Relaxed structures from a DFT study of these cases:
- a Si dangling bond (backed by two O and one Si) with added NH2 near the interface of SiO2 on Si(110)
- a Si dangling bond (backed by two O and one Si) near the interface of SiO2 on Si(110)

They can include metastable forms and reference structures, such as a clean host or a free molecule. Learned potentials proposed many of the starting structures, and made any amorphous part.

A periodic cell (H7NO73Si152), relaxed in r2SCAN:
233
Lattice="10.8886 0 0 0 11.5491 0 -0.1241 0.8352 31.0585" pbc="T T T"
Si 1.521 4.1 0.533
Si 1.501 0.318 0.612
Si 7.929 2.159 0.623
Si 7.963 6.084 0.637
Si 2.867 6.047 0.681
Si 1.437 7.9 0.67
Si 2.725 9.87 0.699
Si 6.63 0.21 0.832
Si 2.906 2.203 0.762
Si 6.676 4.134 0.844
Si 8.071 9.927 0.811
Si 6.689 8.036 0.857
Si 9.507 2.202 2.428
Si 0.032 4.118 2.432
Si 9.524 6.043 2.446
Si 0.017 0.301 2.493
Si -0.001 7.961 2.55
Si 9.547 9.911 2.621
Si 4.074 6.043 2.697
Si 3.996 9.887 2.687
Si 5.348 0.253 2.761
Si 4.054 2.21 2.783
Si 5.404 4.121 2.777
Si 5.385 7.996 2.774
Si 8.19 2.199 4.445
Si 1.3 0.285 4.503
Si 1.292 4.13 4.47
Si 8.193 6.046 4.453
Si 1.304 7.968 4.527
Si 6.822 0.275 4.572
Si 2.642 2.21 4.614
Si 6.841 4.124 4.591
Si 2.659 6.047 4.555
Si 6.834 7.974 4.595
Si 2.642 9.901 4.575
Si 8.185 9.904 4.554
Si 9.506 2.2 6.413
Si 10.855 4.131 6.421
Si 9.503 6.055 6.423
Si 5.431 0.282 6.475
Si 10.862 0.28 6.451
Si 4.064 2.208 6.487
Si 5.44 4.127 6.484
Si 4.065 6.047 6.455
Si 5.432 7.974 6.488
Si 10.861 7.973 6.465
Si 4.063 9.903 6.464
Si 9.513 9.902 6.486
Si 8.144 2.204 8.349
Si 1.345 4.13 8.348
Si 1.353 0.28 8.371
Si 6.782 0.28 8.399
Si 2.709 2.208 8.402
Si 6.786 4.129 8.404
Si 2.713 6.052 8.381
Si 8.14 6.058 8.356
Si 1.355 7.976 8.379
Si 6.778 7.979 8.417
Si 2.715 9.903 8.399
Si 8.14 9.903 8.396
Si -0.012 0.278 10.297
Si 5.425 0.281 10.322
Si 4.064 2.207 10.323
Si 9.514 2.203 10.271
Si -0.018 4.135 10.273
Si 5.427 4.131 10.323
Si 4.069 6.056 10.309
Si 9.512 6.062 10.274
Si -0.006 7.981 10.305
Si 5.428 7.982 10.347
Si 4.067 9.904 10.335
Si 9.519 9.902 10.304
Si 2.691 2.207 12.231
Si 8.154 2.203 12.198
Si 1.341 4.14 12.201
Si 6.8 4.134 12.232
Si 2.709 6.061 12.226
Si 8.156 6.064 12.204
Si 1.347 7.985 12.242
Si 8.168 9.905 12.229
Si 1.341 11.823 12.233
Si 6.8 11.821 12.23
Si 6.796 7.992 12.272
Si 2.711 9.908 12.267
Si 4.085 2.193 14.122
Si 9.533 2.2 14.104
Si -0.018 4.134 14.122
Si 5.426 4.123 14.145
Si 4.096 6.078 14.131
Si 9.511 6.071 14.124
Si 5.435 11.832 14.149
Si -0.009 7.986 14.172
Si 5.432 8.003 14.21
Si 4.054 9.914 14.219
Si 9.511 9.901 14.162
Si -0.009 11.824 14.164
Si 1.469 4.121 15.949
Si 8.225 2.208 16.04
Si 6.802 4.104 16.048
Si 2.726 6.081 16.025
Si 8.093 6.061 16.001
Si 8.095 9.913 16.048
Si 2.779 2.18 16.058
Si 1.312 7.983 16.131
Si 1.341 11.859 16.104
Si 6.798 11.863 16.066
Si 6.722 7.996 16.195
Si 2.687 9.906 16.171
Si 9.531 5.955 17.82
Si 9.649 2.343 17.944
Si 0.191 4.199 17.855
Si 9.437 9.986 17.946
Si 4.121 2.202 18.002
Si 5.47 4.122 17.994
Si 4.044 5.994 17.963
Si 10.726 7.981 17.999
Si -0.025 11.838 18.042
Si 5.451 11.818 17.999
Si 5.304 7.943 18.165
Si 4.007 9.979 18.162
H 3.22 2.211 19.194
O 8.628 2.782 19.172
O 8.635 5.533 19.161
O 1.025 4.33 19.288
O 3.124 5.934 19.326
O 8.512 10.172 19.317
O 6.393 4.153 19.369
O 0.879 11.615 19.403
O 6.389 11.761 19.358
O 6.113 7.657 19.598
O 3.151 10.291 19.551
Si 7.968 4.157 19.729
Si 1.924 5.322 20.209
Si 0.333 7.924 20.273
Si 7.405 10.89 20.252
Si 1.787 10.667 20.359
H 9.077 7.173 20.653
H 9.16 8.814 20.743
O 1.052 6.557 20.779
O 1.077 9.274 20.762
N 9.653 7.955 20.945
Si 6.129 8.179 21.126
O 6.675 9.704 21.079
O 8.229 4.165 21.298
O 8.079 11.892 21.323
O 2.51 4.504 21.459
O 1.976 11.46 21.741
O 4.651 8.202 21.798
O 7.03 7.214 22.089
O 3.093 2.099 22.395
O 4.955 3.969 22.382
Si 3.356 3.687 22.537
Si 7.689 0.806 22.826
O 6.605 1.994 22.815
Si 8.708 4.56 22.773
O 9.204 6.095 22.889
Si 2.093 0.964 22.96
O 9.945 3.64 23.217
Si 8.164 7.286 23.274
O 0.706 1.644 23.444
Si 6.072 3.389 23.418
Si 4.454 8.316 23.406
O 8.43 8.886 23.484
O 9.024 1.209 23.615
O 6.979 11.14 23.582
O 7.363 4.333 23.662
O 3.206 9.257 23.763
Si 10.205 2.239 23.984
O 4.123 6.841 24.01
O 2.923 4.063 24.062
O 5.821 8.898 24.058
Si 7.221 9.698 24.231
O 2.703 11.757 24.259
H 0.369 9.198 24.526
O 0.785 10.06 24.599
O 7.834 6.87 24.839
Si 2.384 10.243 24.752
O 5.314 3.241 24.851
Si 3.872 3.791 25.358
Si 3.61 6.688 25.544
O 10.131 2.524 25.584
O 2.008 6.962 25.635
O 7.584 9.93 25.788
O 10.293 7.158 25.915
O 9.078 4.882 26.118
O 3.993 5.222 26.116
Si 8.812 6.479 26.07
H 6.674 0.718 26.314
O 3.22 2.676 26.309
O 2.847 9.997 26.291
O 4.374 7.836 26.375
Si 9.462 3.439 26.742
Si 0.809 7.029 26.716
Si 6.755 10.894 26.809
O 5.286 10.285 26.976
Si 4.061 9.266 27.07
O 8.122 2.8 27.401
O 8.139 7.033 27.429
O 1.355 1.29 27.586
Si 2.63 2.263 27.741
O 0.891 5.738 27.659
O 1.014 8.287 27.696
O 10.466 3.583 28.009
O 7.459 10.86 28.265
O 9.848 12.013 28.354
O 2.164 3.607 28.525
O 9.676 9.409 28.502
O 3.731 1.468 28.627
Si 0.79 4.456 28.612
O 3.844 8.886 28.632
O 7.367 4.949 28.711
O 5.921 2.83 28.846
Si 7.443 3.35 28.767
Si 7.414 6.548 28.781
Si 0.524 12.108 28.758
O 5.906 7.142 28.862
Si 0.35 9.165 28.859
O 1.1 10.602 28.931
Si 8.922 10.79 28.895
Si 4.755 7.988 29.633
Si 4.8 2.046 29.692
O 8.295 2.906 30.086
O 8.294 6.981 30.086
O 0.656 1.323 30.184
O 0.551 4.878 30.157
O 0.468 8.494 30.323
O 3.764 6.985 30.434
O 5.526 0.884 30.549
O 8.863 10.87 30.504
O 5.509 8.993 30.648
H 3.54 10.706 30.614
O 4.008 3.029 30.704
H 5.59 5.03 30.773

A periodic cell (H7NO73Si152), relaxed in r2SCAN:
233
Lattice="10.8886 0 0 0 11.5491 0 -0.1241 0.8352 31.0585" pbc="T T T"
Si 1.522 4.096 0.543
Si 1.501 0.313 0.623
Si 7.929 2.154 0.633
Si 7.964 6.079 0.647
Si 2.868 6.043 0.691
Si 1.438 7.895 0.681
Si 2.726 9.866 0.71
Si 6.63 0.205 0.842
Si 2.906 2.199 0.772
Si 8.072 9.922 0.821
Si 6.677 4.13 0.854
Si 6.69 8.032 0.868
Si 9.507 2.198 2.439
Si 0.033 4.114 2.443
Si 0.018 0.296 2.503
Si 9.524 6.039 2.457
Si 0 7.957 2.561
Si 9.547 9.906 2.632
Si 4.074 6.039 2.707
Si 3.997 9.882 2.697
Si 5.349 0.248 2.772
Si 4.055 2.206 2.794
Si 5.405 4.117 2.788
Si 5.386 7.992 2.784
Si 1.3 0.281 4.514
Si 8.19 2.195 4.456
Si 1.293 4.126 4.481
Si 8.194 6.041 4.464
Si 1.305 7.963 4.538
Si 6.823 0.27 4.582
Si 2.642 2.205 4.625
Si 6.842 4.12 4.602
Si 2.66 6.042 4.566
Si 6.834 7.97 4.606
Si 2.643 9.897 4.586
Si 8.186 9.899 4.565
Si 9.506 2.196 6.424
Si 10.856 4.126 6.431
Si 9.503 6.051 6.434
Si -0.026 0.275 6.461
Si 5.432 0.277 6.486
Si 4.065 2.204 6.498
Si 5.441 4.123 6.494
Si 4.066 6.043 6.466
Si -0.027 7.969 6.476
Si 5.433 7.97 6.498
Si 4.064 9.899 6.475
Si 9.513 9.898 6.497
Si 1.353 0.275 8.382
Si 6.782 0.276 8.41
Si 2.71 2.203 8.412
Si 8.145 2.2 8.36
Si 1.345 4.125 8.359
Si 6.787 4.125 8.415
Si 2.714 6.047 8.392
Si 8.141 6.053 8.366
Si 1.355 7.972 8.39
Si 6.779 7.974 8.428
Si 2.716 9.899 8.409
Si 8.14 9.899 8.407
Si 4.065 2.202 10.334
Si 9.515 2.199 10.282
Si -0.018 4.13 10.284
Si 5.428 4.126 10.334
Si 4.07 6.051 10.32
Si 9.512 6.057 10.285
Si -0.005 7.976 10.316
Si 4.068 9.9 10.346
Si 9.52 9.897 10.314
Si -0.011 11.823 10.308
Si 5.426 11.826 10.332
Si 5.429 7.978 10.358
Si 2.692 2.202 12.242
Si 8.155 2.198 12.21
Si 1.341 4.136 12.213
Si 6.801 4.129 12.243
Si 2.71 6.056 12.236
Si 8.157 6.059 12.215
Si 8.168 9.9 12.239
Si 1.342 11.818 12.243
Si 6.8 11.816 12.241
Si 1.348 7.98 12.253
Si 6.797 7.987 12.283
Si 2.712 9.903 12.278
Si 4.085 2.188 14.133
Si 9.533 2.196 14.115
Si -0.017 4.13 14.133
Si 4.097 6.073 14.142
Si 9.511 6.066 14.135
Si 5.427 4.119 14.156
Si -0.008 7.981 14.184
Si 5.433 7.998 14.221
Si 4.055 9.909 14.23
Si 9.511 9.896 14.172
Si -0.009 11.819 14.175
Si 5.436 11.827 14.16
Si 1.469 4.116 15.961
Si 2.727 6.076 16.036
Si 8.094 6.057 16.012
Si 2.779 2.176 16.069
Si 8.225 2.203 16.052
Si 6.803 4.099 16.059
Si 1.312 7.978 16.142
Si 8.096 9.909 16.059
Si 1.342 11.854 16.115
Si 6.798 11.858 16.077
Si 6.723 7.991 16.206
Si 2.688 9.902 16.182
Si 9.532 5.95 17.831
Si 0.192 4.195 17.866
Si 4.121 2.197 18.013
Si 9.65 2.339 17.956
Si 5.471 4.117 18.005
Si 4.044 5.989 17.974
Si 10.727 7.977 18.01
Si 9.438 9.981 17.957
Si 5.451 11.813 18.01
Si -0.024 11.833 18.054
Si 5.306 7.938 18.176
Si 4.007 9.974 18.173
H 3.221 2.207 19.206
O 8.629 2.778 19.184
O 8.635 5.528 19.172
O 1.026 4.326 19.3
O 3.124 5.931 19.337
O 8.514 10.167 19.328
O 6.393 4.149 19.38
O 0.881 11.611 19.414
O 6.389 11.755 19.369
O 6.114 7.652 19.608
O 3.151 10.286 19.562
Si 7.968 4.153 19.741
Si 1.925 5.318 20.22
Si 0.334 7.919 20.284
Si 7.406 10.885 20.263
Si 1.788 10.662 20.37
H 9.077 7.17 20.663
O 1.052 6.553 20.79
H 9.162 8.811 20.757
O 1.077 9.269 20.773
N 9.653 7.951 20.956
Si 6.13 8.173 21.137
O 6.677 9.698 21.091
O 8.228 4.161 21.309
O 8.08 11.887 21.334
O 2.511 4.5 21.47
O 4.652 8.197 21.809
O 1.977 11.455 21.752
O 7.031 7.208 22.1
O 3.093 2.095 22.405
O 4.956 3.964 22.394
Si 3.357 3.682 22.549
Si 7.689 0.8 22.837
O 6.607 1.99 22.828
Si 8.709 4.554 22.784
O 9.206 6.09 22.901
Si 2.094 0.959 22.971
O 9.945 3.633 23.226
Si 8.166 7.281 23.285
Si 6.073 3.384 23.43
Si 4.455 8.31 23.416
O 0.706 1.639 23.455
O 8.431 8.881 23.494
O 9.025 1.202 23.627
O 6.979 11.133 23.592
O 7.364 4.329 23.674
O 3.208 9.253 23.773
Si 10.205 2.233 23.995
O 4.123 6.836 24.02
O 2.924 4.059 24.073
O 5.823 8.892 24.069
Si 7.222 9.692 24.241
O 2.705 11.752 24.27
H 0.37 9.195 24.535
O 0.787 10.056 24.607
O 7.835 6.866 24.849
Si 2.385 10.239 24.762
O 5.314 3.236 24.863
Si 3.873 3.786 25.369
O 10.131 2.52 25.595
Si 3.611 6.683 25.555
O 2.009 6.957 25.646
O 7.585 9.925 25.798
O 10.294 7.153 25.926
O 9.079 4.877 26.128
O 3.993 5.217 26.127
Si 8.812 6.475 26.081
H 6.677 0.714 26.323
O 3.22 2.672 26.32
O 2.847 9.992 26.301
O 4.375 7.831 26.386
Si 0.81 7.024 26.726
Si 9.463 3.434 26.752
Si 6.756 10.89 26.818
O 5.287 10.281 26.983
Si 4.062 9.262 27.08
O 8.122 2.795 27.412
O 8.14 7.028 27.44
O 1.355 1.285 27.596
O 0.891 5.732 27.669
O 1.014 8.282 27.707
Si 2.63 2.259 27.752
O 10.466 3.578 28.019
O 7.459 10.855 28.275
O 9.848 12.009 28.364
O 2.164 3.602 28.536
O 9.677 9.405 28.512
O 3.731 1.463 28.638
Si 0.79 4.451 28.623
O 3.846 8.883 28.642
O 7.367 4.944 28.722
Si 7.443 3.346 28.777
Si 7.415 6.543 28.791
Si 0.524 12.104 28.769
O 5.921 2.826 28.856
O 5.907 7.138 28.872
Si 0.351 9.16 28.869
O 1.1 10.597 28.941
Si 8.922 10.785 28.905
Si 4.756 7.985 29.643
Si 4.8 2.042 29.703
O 8.295 2.901 30.097
O 8.294 6.976 30.097
O 0.656 1.318 30.194
O 0.551 4.873 30.167
O 0.467 8.49 30.334
O 3.764 6.982 30.444
O 8.863 10.865 30.514
O 5.527 0.879 30.56
H 3.541 10.702 30.624
O 4.008 3.025 30.715
O 5.51 8.989 30.659
H 5.591 5.026 30.784

A periodic cell (H7NO73Si152), relaxed in HSE06:
233
Lattice="10.8886 0 0 0 11.5491 0 -0.1241 0.8352 31.0585" pbc="T T T"
Si 1.522 4.095 0.546
Si 1.508 0.314 0.643
Si 7.929 2.163 0.651
Si 2.867 6.046 0.693
Si 7.96 6.085 0.652
Si 1.439 7.898 0.69
Si 2.728 9.866 0.732
Si 2.908 2.202 0.787
Si 8.059 9.93 0.824
Si 6.624 0.217 0.854
Si 6.676 4.136 0.869
Si 6.683 8.035 0.873
Si 9.507 2.202 2.45
Si 0.03 4.119 2.443
Si 0.014 0.299 2.511
Si 9.521 6.043 2.459
Si -0.005 7.96 2.563
Si 9.544 9.91 2.629
Si 4.073 6.042 2.71
Si 3.998 9.885 2.713
Si 5.346 0.253 2.783
Si 4.058 2.212 2.803
Si 5.405 4.124 2.799
Si 5.382 7.994 2.79
Si 1.299 0.285 4.516
Si 8.189 2.199 4.46
Si 1.29 4.131 4.478
Si 8.194 6.045 4.463
Si 1.302 7.967 4.536
Si 6.825 0.274 4.585
Si 2.638 2.211 4.625
Si 6.843 4.125 4.607
Si 2.656 6.047 4.564
Si 6.835 7.973 4.606
Si 2.639 9.9 4.593
Si 8.185 9.902 4.562
Si 9.507 2.2 6.421
Si 10.854 4.131 6.426
Si 9.504 6.055 6.428
Si 5.43 0.281 6.481
Si 10.86 0.279 6.458
Si 4.064 2.208 6.492
Si 5.438 4.127 6.491
Si 4.065 6.047 6.459
Si 5.431 7.974 6.493
Si 10.86 7.973 6.471
Si 4.064 9.902 6.473
Si 9.513 9.901 6.49
Si 1.346 4.13 8.348
Si 1.354 0.278 8.373
Si 6.782 0.28 8.4
Si 2.708 2.207 8.402
Si 8.143 2.204 8.351
Si 6.786 4.129 8.406
Si 2.713 6.051 8.381
Si 8.139 6.057 8.356
Si 1.356 7.976 8.379
Si 6.778 7.978 8.419
Si 2.715 9.902 8.402
Si 8.138 9.902 8.396
Si -0.013 0.277 10.293
Si 5.424 0.28 10.318
Si 4.065 2.206 10.319
Si 9.515 2.203 10.267
Si -0.019 4.135 10.268
Si 5.426 4.13 10.319
Si 4.07 6.056 10.305
Si 9.513 6.061 10.269
Si -0.007 7.98 10.3
Si 5.428 7.981 10.345
Si 4.069 9.903 10.333
Si 9.52 9.901 10.299
Si 2.689 2.206 12.22
Si 8.154 2.203 12.189
Si 1.341 4.141 12.193
Si 6.801 4.134 12.222
Si 2.709 6.061 12.218
Si 8.157 6.063 12.194
Si 1.349 7.985 12.233
Si 8.168 9.904 12.222
Si 1.343 11.821 12.223
Si 6.802 11.82 12.221
Si 6.798 7.992 12.267
Si 2.711 9.907 12.26
Si 4.086 2.192 14.104
Si 9.536 2.199 14.087
Si -0.017 4.135 14.11
Si 5.424 4.123 14.128
Si 4.098 6.079 14.119
Si 9.513 6.072 14.109
Si -0.009 11.823 14.149
Si 5.435 11.831 14.134
Si -0.007 7.986 14.158
Si 5.433 8.003 14.201
Si 4.056 9.913 14.207
Si 9.512 9.899 14.151
Si 1.475 4.12 15.929
Si 2.783 2.179 16.037
Si 8.227 2.208 16.018
Si 6.809 4.103 16.02
Si 2.728 6.081 16.01
Si 8.092 6.063 15.979
Si 8.093 9.912 16.034
Si 6.801 11.863 16.044
Si 1.312 7.982 16.114
Si 1.345 11.859 16.081
Si 6.72 7.995 16.186
Si 2.685 9.906 16.153
Si 0.196 4.202 17.831
Si 9.532 5.953 17.793
Si 9.656 2.346 17.915
Si 4.05 5.984 17.944
Si 9.437 9.99 17.93
Si 4.132 2.201 17.973
Si 5.482 4.117 17.962
Si 10.72 7.982 17.974
Si -0.022 11.84 18.016
Si 5.455 11.813 17.974
Si 4.002 9.984 18.142
Si 5.294 7.943 18.155
O 8.644 2.781 19.145
O 8.64 5.525 19.13
H 3.236 2.216 19.165
O 6.407 4.143 19.332
O 1.023 4.334 19.265
O 3.141 5.897 19.307
O 8.527 10.184 19.307
O 6.391 11.745 19.33
O 0.88 11.623 19.376
O 3.151 10.314 19.527
O 6.089 7.663 19.592
Si 7.978 4.151 19.699
Si 1.928 5.316 20.187
Si 0.342 7.925 20.243
Si 7.407 10.889 20.233
Si 1.784 10.677 20.332
H 9.098 7.17 20.649
O 1.073 6.566 20.739
H 9.179 8.811 20.73
O 1.087 9.276 20.715
N 9.672 7.954 20.93
Si 6.127 8.182 21.119
O 6.683 9.7 21.056
O 8.237 4.159 21.266
O 8.061 11.897 21.309
O 2.488 4.503 21.45
O 1.946 11.458 21.724
O 4.657 8.213 21.803
O 7.028 7.22 22.081
O 3.044 2.096 22.376
O 4.925 3.942 22.364
Si 3.327 3.676 22.525
Si 8.687 4.552 22.748
Si 7.669 0.796 22.814
O 6.582 1.979 22.813
Si 2.055 0.957 22.946
O 9.184 6.085 22.872
O 9.912 3.629 23.214
Si 8.155 7.277 23.273
O 0.668 1.63 23.438
Si 6.047 3.378 23.398
Si 4.458 8.321 23.408
O 8.429 8.873 23.483
O 8.995 1.202 23.613
O 7.331 4.333 23.617
O 6.968 11.121 23.56
O 3.226 9.278 23.762
Si 10.174 2.231 23.982
O 4.1 6.854 24.008
O 2.909 4.051 24.052
O 5.831 8.88 24.064
Si 7.224 9.69 24.223
O 2.678 11.761 24.244
H 0.405 9.169 24.511
O 0.801 10.033 24.613
O 5.3 3.241 24.835
O 7.843 6.86 24.839
Si 2.394 10.249 24.753
Si 3.861 3.788 25.345
Si 3.596 6.689 25.542
O 10.102 2.521 25.581
O 1.996 6.958 25.65
O 7.594 9.942 25.772
O 10.288 7.14 25.942
O 9.058 4.874 26.127
O 3.983 5.221 26.095
Si 8.804 6.47 26.081
H 6.66 0.717 26.303
O 3.216 2.68 26.307
O 2.875 10.011 26.285
O 4.362 7.829 26.377
Si 9.458 3.437 26.749
Si 0.805 7.031 26.736
Si 6.766 10.895 26.799
O 5.311 10.262 26.983
Si 4.074 9.262 27.071
O 8.133 2.8 27.437
O 8.125 7.023 27.437
O 1.374 1.289 27.615
Si 2.642 2.272 27.746
O 0.901 5.758 27.696
O 1.006 8.299 27.702
O 10.483 3.595 27.994
O 7.485 10.876 28.244
O 9.87 12.015 28.385
O 2.174 3.616 28.519
O 9.686 9.418 28.532
O 3.754 1.492 28.627
Si 0.8 4.459 28.62
O 3.859 8.884 28.633
O 7.375 4.951 28.738
Si 7.455 3.356 28.8
Si 7.411 6.547 28.797
Si 0.544 12.106 28.785
O 5.936 2.84 28.885
O 5.903 7.133 28.879
Si 0.358 9.17 28.877
Si 8.93 10.799 28.908
O 1.114 10.6 28.952
Si 4.756 7.986 29.643
Si 4.804 2.059 29.713
O 8.304 2.92 30.121
O 8.284 6.983 30.103
O 0.677 1.312 30.212
O 0.562 4.857 30.169
O 0.483 8.499 30.337
O 3.757 6.994 30.446
O 8.831 10.877 30.511
O 5.519 0.897 30.575
H 3.545 10.704 30.649
O 3.998 3.03 30.721
O 5.51 8.983 30.662
H 5.588 5.026 30.801
